Relaxed structures from a DFT study of the reaction Al(CH3)3F* → Al(CH3)3* + F* on Al-terminated RuAl(100) precovered with 16.7 F per nm²

They can include metastable forms and reference structures, such as a clean host or a free molecule. Learned potentials proposed many of the starting structures, and made any amorphous part.

A slab (Al48F18Ru36), relaxed in rev-vdW-DF2 with the first 48 atoms held:
102
Lattice="10.7907 0 0 -4.1503 9.9606 0 0 0 30" pbc="T T F"
Al 0 0 6
Al 4.15 0.83 6
Al 8.3 1.66 6
Al 1.66 2.49 6
Al 5.81 3.32 6
Al -0.83 4.15 6
Al 3.32 4.98 6
Al 7.471 5.81 6
Al 0.83 6.64 6
Al 4.98 7.471 6
Al -1.66 8.3 6
Al 2.49 9.131 6
Ru 2.075 0.415 7.496
Ru 6.225 1.245 7.496
Ru -0.415 2.075 7.496
Ru 3.735 2.905 7.496
Ru 7.886 3.735 7.496
Ru 1.245 4.565 7.496
Ru 5.395 5.395 7.496
Ru -1.245 6.225 7.496
Ru 2.905 7.056 7.496
Ru 7.055 7.886 7.496
Ru 0.415 8.716 7.496
Ru 4.565 9.546 7.496
Al 0 0 8.993
Al 4.15 0.83 8.993
Al 8.3 1.66 8.993
Al 1.66 2.49 8.993
Al 5.81 3.32 8.993
Al -0.83 4.15 8.993
Al 3.32 4.98 8.993
Al 7.471 5.81 8.993
Al 0.83 6.64 8.993
Al 4.98 7.471 8.993
Al -1.66 8.3 8.993
Al 2.49 9.131 8.993
Ru 2.075 0.415 10.489
Ru 6.225 1.245 10.489
Ru -0.415 2.075 10.489
Ru 3.735 2.905 10.489
Ru 7.886 3.735 10.489
Ru 1.245 4.565 10.489
Ru 5.395 5.395 10.489
Ru -1.245 6.225 10.489
Ru 2.905 7.056 10.489
Ru 7.055 7.886 10.489
Ru 0.415 8.716 10.489
Ru 4.565 9.546 10.489
Al 1.678 2.561 11.893
Al 0.824 6.545 11.913
Al 2.553 9.172 11.902
Al 6.578 9.933 11.907
Al 4.132 0.803 12.042
Al 8.363 1.625 11.99
Al 5.775 3.337 11.98
Al -0.806 4.137 11.993
Al 3.286 5.001 12.03
Al 7.456 5.818 12.017
Al 4.973 7.468 12.008
Al -1.648 8.342 12.019
Ru 7.884 3.607 13.408
Ru -1.166 6.308 13.449
Ru 1.709 0.667 13.546
Ru 6.245 1.199 13.451
Ru -0.266 2.054 13.533
Ru 3.649 2.875 13.492
Ru 5.349 5.425 13.532
Ru 2.798 7.147 13.482
Ru 7.087 7.978 13.49
Ru 0.74 8.479 13.494
Ru 4.571 9.529 13.538
Ru 1.195 4.526 13.612
Al 5.77 3.348 14.775
Al 7.271 5.978 14.932
F -0.806 9.558 14.878
F 8.701 4.826 15.099
Al 8.659 1.556 15.267
Al 3.219 5.216 15.25
Al 4.681 7.524 15.278
Al 4.414 1.131 15.407
Al 0.556 6.367 15.409
Al -1.841 8.053 15.429
Al 2.587 9.501 15.356
Al 6.592 9.52 15.43
Al 2.102 2.683 15.489
Al -0.494 3.756 15.583
F 5.391 2.566 16.332
F 4.49 6.027 16.341
F 9.978 0.767 16.43
F 7.464 0.888 16.404
F 2.012 6.232 16.374
F 7.972 6.708 16.417
F -0.373 7.627 16.402
F 3.345 8.306 16.4
F 1.105 9.844 16.409
F 3.017 1.452 16.505
F 8.93 2.948 16.456
F 3.002 3.937 16.495
F 5.826 8.207 16.481
F -2.692 9.269 16.471
F 0.721 2.807 16.602
F -0.239 5.172 16.622
